Relaxed structures: Pnma Ir3Si4(100) on I4/mmm Y2BiO2(103)

3 cells of Ir3Si4(100) on 2 of Y2BiO2(103), with [010] along [010]; the film is strained by +4.5% and +1.9% in the plane and −1.6% along its normal. The learned potential PET-MAD placed the film on the substrate, for up to three pairs of terminations. DFT then relaxed up to 6 Å on each side of the interface, with the rest of the substrate held and the rest of the film rigid, and the same atoms of each slab alone.

The interface (8 Bi, 36 Ir, 16 O, 48 Si and 16 Y atoms), relaxed in r2SCAN+rVV10:
124
Lattice="3.8552 0 0 0 17.7019 0 0 0 43.2" pbc="T T F"
O 0 3.675 7.019
O 1.927 12.526 7.019
Y 1.925 4.497 7.71
Y 3.852 13.348 7.71
Bi 3.84 7.44 7.828
Bi 1.912 16.291 7.828
Y 3.853 1.634 7.889
Y 1.925 10.485 7.889
O 1.926 2.465 8.527
O 3.853 11.316 8.527
O 3.854 1.284 10.028
O 1.926 10.134 10.028
Bi 0.001 5.031 10.715
Y 1.925 8.012 10.726
Bi 1.928 13.882 10.715
Y 3.852 16.863 10.726
Y 1.925 2.106 10.764
Y 3.852 10.957 10.764
O 1.926 0.008 11.45
O 3.853 8.859 11.45
O 1.927 7.533 12.916
O 3.854 16.492 12.924
Bi 1.927 11.494 13.509
Bi 0.001 2.48 13.614
Y 3.854 8.359 13.632
Y 0 14.355 13.575
Y 1.927 17.338 13.583
Y 1.928 5.472 13.755
O 1.928 15.248 14.33
O 0.001 6.297 14.492
O 0.001 13.721 15.704
O 1.929 5.004 15.968
Y 1.93 2.831 16.232
Bi 1.928 8.928 16.438
Y 1.929 14.535 16.393
Y 0.002 5.829 16.759
Y 0.001 11.637 16.778
O 0.002 3.506 17.122
O 1.929 12.466 17.213
Bi 0.004 17.499 17.46
Si 0.004 2.984 18.756
Si 0.004 8.88 18.818
Si 0.004 14.819 18.938
Ir 1.931 1.558 19.023
Ir 1.932 7.529 19.057
Ir 1.932 13.435 19.134
Ir 0.004 4.986 20.097
Ir 0.004 10.951 20.109
Ir 0.004 16.87 20.23
Si 1.932 3.557 20.424
Si 1.932 9.494 20.447
Si 1.932 15.363 20.568
Si 1.933 6.748 21.233
Si 1.932 0.868 21.284
Si 1.933 12.697 21.322
Si 0.005 4.02 22.21
Si 0.005 9.921 22.214
Si 0.005 15.825 22.308
Ir 1.932 2.772 22.788
Ir 0.005 6.325 22.827
Ir 1.932 8.684 22.787
Ir 0.005 12.22 22.841
Ir 0.004 0.434 22.861
Ir 1.933 14.58 22.863
Si 1.932 5.063 23.794
Si 1.933 10.947 23.806
Si 1.932 16.886 23.843
Si 0.005 2.124 24.598
Si 0.005 8.024 24.598
Si 0.005 13.925 24.598
Ir 1.932 3.392 25.585
Ir 0.01 5.712 25.633
Ir 1.932 9.292 25.585
Ir 0.01 11.613 25.633
Ir 1.932 15.193 25.585
Ir 0.01 17.514 25.633
Si 1.937 1.057 26.165
Si 1.937 6.958 26.165
Si 1.937 12.858 26.165
Si 0.009 3.83 27.144
Si 0.009 9.73 27.144
Si 0.009 15.631 27.144
Si 0.004 0.644 27.95
Si 0.004 6.544 27.95
Si 0.004 12.445 27.95
Ir 1.932 2.214 28.259
Ir 1.932 8.115 28.259
Ir 1.932 14.015 28.259
Ir 0.009 4.581 29.441
Ir 0.009 10.482 29.441
Ir 0.009 16.383 29.441
Si 1.934 0.252 29.753
Si 1.934 6.153 29.753
Si 1.934 12.054 29.753
Si 1.936 2.976 30.555
Si 1.936 8.876 30.555
Si 1.936 14.777 30.555
Si 0.003 5.725 31.546
Si 0.003 11.625 31.546
Si 0.003 17.526 31.546
Ir 1.928 1.063 32.081
Ir 0.006 3.396 32.073
Ir 1.928 6.963 32.081
Ir 0.006 9.296 32.073
Ir 1.928 12.864 32.081
Ir 0.006 15.197 32.073
Si 1.938 4.655 33.116
Si 1.938 10.555 33.116
Si 1.938 16.456 33.116
Si 0.014 1.758 33.872
Si 0.014 7.658 33.872
Si 0.014 13.559 33.872
Ir 0.015 4.063 34.808
Ir 0.015 9.964 34.808
Ir 0.015 15.865 34.808
Ir 1.942 0.521 34.896
Ir 1.942 6.422 34.896
Ir 1.942 12.323 34.896
Si 1.943 2.856 35.412
Si 1.943 8.757 35.412
Si 1.943 14.658 35.412
Si 0.013 0.033 36.21
Si 0.013 5.933 36.21
Si 0.013 11.834 36.21

The strained slab of Pnma Ir3Si4(100) alone (36 Ir and 48 Si atoms), relaxed in r2SCAN+rVV10:
84
Lattice="3.8552 0 0 0 17.7019 0 0 0 30.72" pbc="T T F"
Si 0.011 2.991 6.674
Si 0.011 8.891 6.674
Si 0.01 14.792 6.674
Ir 1.938 1.701 6.935
Ir 1.938 7.601 6.935
Ir 1.938 13.502 6.935
Ir 0.01 5.01 8.014
Ir 0.01 10.91 8.014
Ir 0.01 16.811 8.014
Si 1.938 3.604 8.304
Si 1.938 9.505 8.304
Si 1.937 15.406 8.304
Si 1.938 0.842 9.084
Si 1.938 6.743 9.084
Si 1.938 12.643 9.084
Si 0.011 4.015 10.086
Si 0.011 9.916 10.086
Si 0.01 15.816 10.086
Ir 1.938 2.768 10.626
Ir 1.938 8.669 10.625
Ir 1.938 14.57 10.625
Ir 0.01 0.43 10.673
Ir 0.01 6.331 10.673
Ir 0.01 12.231 10.673
Si 1.938 5.068 11.636
Si 1.938 10.969 11.636
Si 1.938 16.869 11.636
Si 0.012 2.124 12.42
Si 0.012 8.025 12.42
Si 0.012 13.926 12.42
Ir 1.938 3.392 13.407
Ir 1.938 9.293 13.407
Ir 1.938 15.194 13.407
Ir 0.016 5.713 13.455
Ir 0.016 11.614 13.455
Ir 0.016 17.514 13.455
Si 1.943 1.058 13.987
Si 1.943 6.958 13.987
Si 1.943 12.859 13.987
Si 0.015 3.83 14.966
Si 0.015 9.731 14.966
Si 0.015 15.632 14.966
Si 0.011 0.644 15.772
Si 0.011 6.545 15.772
Si 0.011 12.446 15.772
Ir 1.938 2.215 16.081
Ir 1.938 8.115 16.081
Ir 1.938 14.016 16.081
Ir 0.015 4.582 17.263
Ir 0.015 10.483 17.263
Ir 0.015 16.383 17.263
Si 1.94 0.253 17.575
Si 1.94 6.153 17.575
Si 1.94 12.054 17.575
Si 1.942 2.976 18.378
Si 1.942 8.877 18.378
Si 1.942 14.777 18.378
Si 0.009 5.725 19.368
Si 0.009 11.626 19.368
Si 0.009 17.527 19.368
Ir 1.934 1.063 19.903
Ir 0.012 3.396 19.895
Ir 1.934 6.964 19.903
Ir 0.012 9.297 19.895
Ir 1.934 12.865 19.903
Ir 0.012 15.197 19.895
Si 1.945 4.655 20.938
Si 1.945 10.556 20.938
Si 1.945 16.456 20.938
Si 0.02 1.758 21.694
Si 0.02 7.659 21.694
Si 0.02 13.56 21.694
Ir 0.021 4.064 22.63
Ir 0.021 9.965 22.63
Ir 0.021 15.865 22.63
Ir 1.949 0.522 22.718
Ir 1.949 6.423 22.718
Ir 1.949 12.323 22.718
Si 1.949 2.857 23.234
Si 1.949 8.758 23.234
Si 1.949 14.658 23.234
Si 0.02 0.033 24.032
Si 0.02 5.934 24.032
Si 0.02 11.835 24.032

The interface (8 Bi, 36 Ir, 16 O, 48 Si and 16 Y atoms), relaxed in r2SCAN+rVV10:
124
Lattice="3.8552 0 0 0 17.7019 0 0 0 43.2" pbc="T T F"
O 0 3.675 7.114
O 1.927 12.526 7.114
Y 1.925 4.497 7.805
Y 3.852 13.348 7.805
Bi 3.84 7.44 7.923
Bi 1.912 16.291 7.923
Y 3.853 1.634 7.984
Y 1.925 10.485 7.984
O 1.926 2.465 8.622
O 3.853 11.316 8.622
O 3.854 1.284 10.123
O 1.926 10.134 10.123
Bi 0.001 5.031 10.81
Y 1.925 8.012 10.821
Bi 1.928 13.882 10.81
Y 3.852 16.863 10.821
Y 1.925 2.106 10.859
Y 3.852 10.957 10.859
O 1.926 0.008 11.545
O 3.853 8.859 11.545
O 1.928 7.52 12.962
O 3.85 16.416 13.019
Y 1.93 5.422 13.694
Y 0 8.358 13.688
Y 1.923 17.289 13.683
Bi 1.928 11.333 13.757
Y 3.852 14.342 13.775
Bi 3.829 2.429 13.875
O 0.001 6.257 14.402
O 1.923 15.211 14.546
O 1.93 5.019 15.905
O 0.002 13.916 16.026
Bi 1.93 8.982 16.438
Y 0.007 11.683 16.451
Y 0.004 5.973 16.585
Bi 3.784 0.212 16.658
Y 1.923 3.016 16.729
Y 1.932 14.765 16.7
O 1.935 12.515 17.241
O 0.001 3.873 17.553
Si 1.962 0.739 18.748
Si 1.941 6.831 18.71
Si 1.945 12.5 18.908
Si 0.013 3.878 19.289
Si 0.026 15.685 19.548
Si 0.019 9.681 19.619
Ir 1.944 2.655 20.05
Ir 0.016 6.182 20.091
Ir 0.018 11.998 20.103
Ir 1.952 14.476 20.096
Ir 0.039 0.246 20.177
Ir 1.946 8.517 20.3
Si 1.944 4.914 21.002
Si 1.947 10.772 21.196
Si 1.963 16.756 21.165
Si 0.025 2.038 21.855
Si 0.023 7.868 21.928
Si 0.026 13.794 21.869
Ir 1.952 3.256 22.838
Ir 0.024 5.596 22.919
Ir 0.024 11.518 22.921
Ir 1.955 15.046 22.869
Ir 1.953 9.161 22.988
Ir 0.024 17.403 22.957
Si 1.952 0.966 23.452
Si 1.951 6.822 23.47
Si 1.952 12.751 23.462
Si 0.026 3.701 24.448
Si 0.026 9.602 24.448
Si 0.026 15.502 24.448
Si 0.022 0.515 25.253
Si 0.022 6.416 25.253
Si 0.022 12.316 25.253
Ir 1.949 2.085 25.562
Ir 1.949 7.986 25.562
Ir 1.949 13.887 25.562
Ir 0.026 4.452 26.744
Ir 0.026 10.353 26.744
Ir 0.026 16.254 26.744
Si 1.951 0.123 27.057
Si 1.951 6.024 27.057
Si 1.951 11.925 27.057
Si 1.953 2.847 27.859
Si 1.953 8.748 27.859
Si 1.953 14.648 27.859
Si 0.021 5.612 28.841
Si 0.021 11.512 28.841
Si 0.021 17.413 28.841
Ir 1.947 0.958 29.368
Ir 0.029 3.285 29.422
Ir 1.947 6.858 29.368
Ir 0.029 9.185 29.422
Ir 1.947 12.759 29.368
Ir 0.029 15.086 29.422
Si 1.956 4.547 30.406
Si 1.956 10.448 30.406
Si 1.956 16.348 30.406
Si 0.031 1.597 31.177
Si 0.031 7.498 31.177
Si 0.031 13.398 31.177
Ir 1.957 0.338 32.157
Ir 0.03 3.922 32.196
Ir 1.957 6.239 32.157
Ir 0.03 9.823 32.196
Ir 1.957 12.139 32.157
Ir 0.03 15.724 32.196
Si 1.959 2.666 32.728
Si 1.959 8.567 32.728
Si 1.959 14.467 32.728
Si 0.03 5.865 33.695
Si 0.03 11.765 33.695
Si 0.03 17.666 33.695
Si 0.038 3.091 34.51
Si 0.038 8.991 34.51
Si 0.038 14.892 34.51
Ir 1.966 1.68 34.83
Ir 1.966 7.581 34.83
Ir 1.966 13.481 34.83
Ir 0.033 5.023 35.847
Ir 0.033 10.923 35.847
Ir 0.033 16.824 35.847
Si 1.963 3.709 36.139
Si 1.963 9.609 36.139
Si 1.963 15.51 36.139

The strained slab of Pnma Ir3Si4(100) alone (36 Ir and 48 Si atoms), relaxed in r2SCAN+rVV10:
84
Lattice="3.8552 0 0 0 17.7019 0 0 0 30.72" pbc="T T F"
Si 1.954 0.763 6.681
Si 1.954 6.663 6.681
Si 1.954 12.563 6.681
Si 0.026 3.862 7.451
Si 0.026 9.763 7.45
Si 0.026 15.663 7.452
Ir 0.026 0.283 8.017
Ir 0.026 6.184 8.017
Ir 0.026 12.084 8.017
Ir 1.954 2.65 8.074
Ir 1.954 8.551 8.074
Ir 1.954 14.451 8.074
Si 1.954 4.936 9.006
Si 1.954 10.836 9.006
Si 1.954 16.736 9.006
Si 0.027 2.037 9.768
Si 0.027 7.938 9.768
Si 0.028 13.838 9.768
Ir 1.956 3.305 10.805
Ir 0.027 5.656 10.825
Ir 1.956 9.205 10.805
Ir 0.027 11.557 10.825
Ir 1.956 15.106 10.805
Ir 0.027 17.457 10.825
Si 1.955 0.993 11.358
Si 1.955 6.894 11.358
Si 1.955 12.794 11.358
Si 0.029 3.744 12.343
Si 0.029 9.645 12.343
Si 0.029 15.546 12.343
Si 0.025 0.558 13.149
Si 0.025 6.459 13.149
Si 0.025 12.36 13.149
Ir 1.952 2.129 13.458
Ir 1.952 8.029 13.458
Ir 1.952 13.93 13.458
Ir 0.029 4.496 14.64
Ir 0.029 10.397 14.64
Ir 0.029 16.297 14.64
Si 1.954 0.167 14.952
Si 1.954 6.067 14.952
Si 1.954 11.968 14.952
Si 1.956 2.89 15.755
Si 1.956 8.791 15.755
Si 1.956 14.692 15.755
Si 0.024 5.655 16.737
Si 0.024 11.556 16.737
Si 0.024 17.456 16.737
Ir 1.95 1.001 17.264
Ir 0.032 3.328 17.318
Ir 1.95 6.902 17.264
Ir 0.032 9.229 17.318
Ir 1.95 12.802 17.264
Ir 0.032 15.129 17.318
Si 1.959 4.59 18.301
Si 1.959 10.491 18.301
Si 1.959 16.392 18.301
Si 0.034 1.64 19.073
Si 0.034 7.541 19.073
Si 0.034 13.442 19.073
Ir 1.96 0.381 20.052
Ir 0.033 3.966 20.091
Ir 1.96 6.282 20.052
Ir 0.033 9.867 20.091
Ir 1.96 12.183 20.052
Ir 0.033 15.767 20.091
Si 1.962 2.709 20.623
Si 1.962 8.61 20.623
Si 1.962 14.511 20.623
Si 0.033 0.007 21.59
Si 0.033 5.908 21.59
Si 0.033 11.809 21.59
Si 0.041 3.134 22.405
Si 0.041 9.034 22.405
Si 0.041 14.935 22.405
Ir 1.968 1.723 22.725
Ir 1.968 7.624 22.725
Ir 1.968 13.525 22.725
Ir 0.036 5.066 23.742
Ir 0.036 10.967 23.742
Ir 0.036 16.867 23.742
Si 1.966 3.752 24.035
Si 1.966 9.653 24.035
Si 1.966 15.553 24.035

The interface (8 Bi, 36 Ir, 16 O, 48 Si and 16 Y atoms), relaxed in r2SCAN+rVV10:
124
Lattice="3.8552 0 0 0 17.7019 0 0 0 43.2" pbc="T T F"
O 0 3.675 7.061
O 1.927 12.526 7.061
Y 1.925 4.497 7.752
Y 3.852 13.348 7.752
Y 3.853 1.634 7.931
Bi 3.84 7.44 7.87
Y 1.925 10.485 7.931
Bi 1.912 16.291 7.87
O 1.926 2.465 8.57
O 3.853 11.316 8.57
O 3.854 1.284 10.071
O 1.926 10.134 10.071
Y 1.925 2.106 10.806
Bi 0.001 5.031 10.757
Y 1.925 8.012 10.768
Y 3.852 10.957 10.806
Bi 1.928 13.882 10.757
Y 3.852 16.863 10.768
O 1.926 0.008 11.492
O 3.853 8.859 11.492
O 1.926 7.606 12.958
O 3.854 16.452 12.982
Bi 3.854 2.602 13.479
Y 1.926 17.303 13.638
Y 1.927 5.506 13.682
Y 3.854 8.417 13.682
Bi 1.928 11.395 13.707
Y 0 14.321 13.711
O 3.855 6.34 14.439
O 1.928 15.204 14.419
O 1.927 4.924 15.797
O 0.001 13.87 15.92
Y 1.927 2.746 16.284
Y 0 5.552 16.607
Y 1.928 14.778 16.552
Bi 1.929 8.878 16.671
Y 0.002 11.692 16.675
Bi 0.001 17.554 16.868
O 3.855 3.427 16.964
O 1.929 12.638 17.264
Si 1.931 1.108 18.819
Si 1.931 7.021 18.814
Si 1.931 12.71 18.955
Ir 1.931 9.402 19.575
Ir 1.932 3.453 19.733
Ir 0.003 5.906 19.678
Ir 1.931 15.236 19.692
Ir 0.004 17.568 19.718
Ir 0.003 11.659 19.79
Si 0.004 2.259 20.116
Si 0.003 8.228 20.079
Si 0.004 14.017 20.056
Si 1.931 5.393 21.174
Si 1.931 11.195 21.219
Si 1.932 17.197 21.174
Si 1.931 8.603 21.942
Si 1.931 2.679 21.985
Si 1.932 14.44 22.001
Ir 0.003 1.13 22.302
Ir 0.003 7.089 22.295
Ir 0.004 12.974 22.341
Ir 1.932 16.477 23.45
Ir 1.932 4.667 23.462
Ir 1.931 10.576 23.483
Si 0.005 3.1 23.779
Si 0.005 9.004 23.786
Si 0.005 14.913 23.787
Si 0.002 0.429 24.593
Si 0.002 6.329 24.593
Si 0.002 12.23 24.593
Si 1.934 3.563 25.57
Si 1.934 9.464 25.57
Si 1.934 15.365 25.57
Ir 0.009 2.318 26.101
Ir 0.009 8.219 26.101
Ir 0.009 14.119 26.101
Ir 1.928 5.89 26.155
Ir 1.928 11.791 26.155
Ir 1.928 17.691 26.155
Si 3.854 4.628 27.137
Si 3.854 10.529 27.137
Si 3.854 16.429 27.137
Si 1.925 1.68 27.909
Si 1.925 7.58 27.909
Si 1.925 13.481 27.909
Ir 3.851 2.947 28.895
Ir 1.929 5.268 28.944
Ir 3.851 8.848 28.895
Ir 1.929 11.169 28.944
Ir 3.851 14.749 28.895
Ir 1.929 17.07 28.944
Si 0.001 0.613 29.475
Si 0.001 6.513 29.475
Si 0.001 12.414 29.475
Si 1.928 3.386 30.455
Si 1.928 9.286 30.455
Si 1.928 15.187 30.455
Si 1.924 0.2 31.261
Si 1.924 6.1 31.261
Si 1.924 12.001 31.261
Ir 3.851 1.769 31.569
Ir 3.851 7.67 31.569
Ir 3.851 13.57 31.569
Ir 1.927 4.181 32.741
Ir 1.927 10.081 32.741
Ir 1.927 15.982 32.741
Si 3.853 5.689 33.082
Si 3.853 11.59 33.082
Si 3.853 17.491 33.082
Si 3.853 2.501 33.836
Si 3.853 8.402 33.836
Si 3.853 14.303 33.836
Si 1.923 5.295 34.97
Si 1.923 11.195 34.97
Si 1.923 17.096 34.97
Ir 3.849 0.607 35.338
Ir 1.924 2.917 35.314
Ir 3.849 6.508 35.338
Ir 1.924 8.818 35.314
Ir 3.849 12.409 35.338
Ir 1.924 14.719 35.314
Si 0 4.058 36.143
Si 0 9.958 36.143
Si 0 15.859 36.143

The strained slab of Pnma Ir3Si4(100) alone (36 Ir and 48 Si atoms), relaxed in r2SCAN+rVV10:
84
Lattice="3.8552 0 0 0 17.7019 0 0 0 30.24" pbc="T T F"
Si 1.937 0.906 6.509
Si 1.937 6.806 6.509
Si 1.937 12.707 6.509
Ir 1.937 3.324 7.33
Ir 1.937 9.224 7.33
Ir 1.937 15.125 7.33
Ir 0.01 5.653 7.361
Ir 0.01 11.554 7.361
Ir 0.01 17.455 7.361
Si 0.009 2.125 7.658
Si 0.009 8.026 7.658
Si 0.009 13.927 7.658
Si 1.937 5.249 8.799
Si 1.937 11.149 8.799
Si 1.937 17.05 8.799
Si 1.938 2.54 9.578
Si 1.938 8.44 9.578
Si 1.938 14.341 9.578
Ir 0.01 1.026 9.91
Ir 0.01 6.927 9.91
Ir 0.01 12.827 9.91
Ir 1.937 4.542 11.06
Ir 1.937 10.443 11.06
Ir 1.937 16.343 11.06
Si 0.011 2.971 11.381
Si 0.011 8.872 11.381
Si 0.011 14.772 11.381
Si 0.009 0.284 12.187
Si 0.009 6.185 12.187
Si 0.009 12.085 12.187
Si 1.941 3.419 13.164
Si 1.941 9.319 13.164
Si 1.941 15.22 13.164
Ir 0.016 2.174 13.695
Ir 1.935 5.745 13.749
Ir 0.016 8.074 13.695
Ir 1.935 11.646 13.749
Ir 0.016 13.975 13.695
Ir 1.935 17.547 13.749
Si 0.006 4.483 14.732
Si 0.006 10.384 14.732
Si 0.006 16.285 14.732
Si 1.931 1.535 15.503
Si 1.931 7.436 15.503
Si 1.931 13.336 15.503
Ir 0.003 2.803 16.49
Ir 1.936 5.124 16.538
Ir 0.003 8.704 16.49
Ir 1.936 11.024 16.538
Ir 0.003 14.604 16.49
Ir 1.936 16.925 16.538
Si 0.008 0.468 17.07
Si 0.008 6.369 17.07
Si 0.008 12.27 17.07
Si 1.935 3.241 18.049
Si 1.935 9.142 18.049
Si 1.935 15.042 18.049
Si 1.931 0.055 18.855
Si 1.931 5.956 18.855
Si 1.931 11.856 18.855
Ir 0.002 1.624 19.163
Ir 0.002 7.525 19.163
Ir 0.002 13.426 19.163
Ir 1.933 4.036 20.335
Ir 1.933 9.937 20.335
Ir 1.933 15.838 20.335
Si 0.004 5.545 20.677
Si 0.004 11.445 20.677
Si 0.004 17.346 20.677
Si 0.004 2.357 21.431
Si 0.004 8.257 21.431
Si 0.004 14.158 21.431
Si 1.929 5.15 22.565
Si 1.929 11.051 22.565
Si 1.929 16.951 22.565
Ir 0.001 0.463 22.933
Ir 1.931 2.773 22.909
Ir 0.001 6.363 22.933
Ir 1.931 8.673 22.909
Ir 0.001 12.264 22.933
Ir 1.931 14.574 22.909
Si 0.007 3.913 23.738
Si 0.007 9.814 23.738
Si 0.007 15.714 23.738
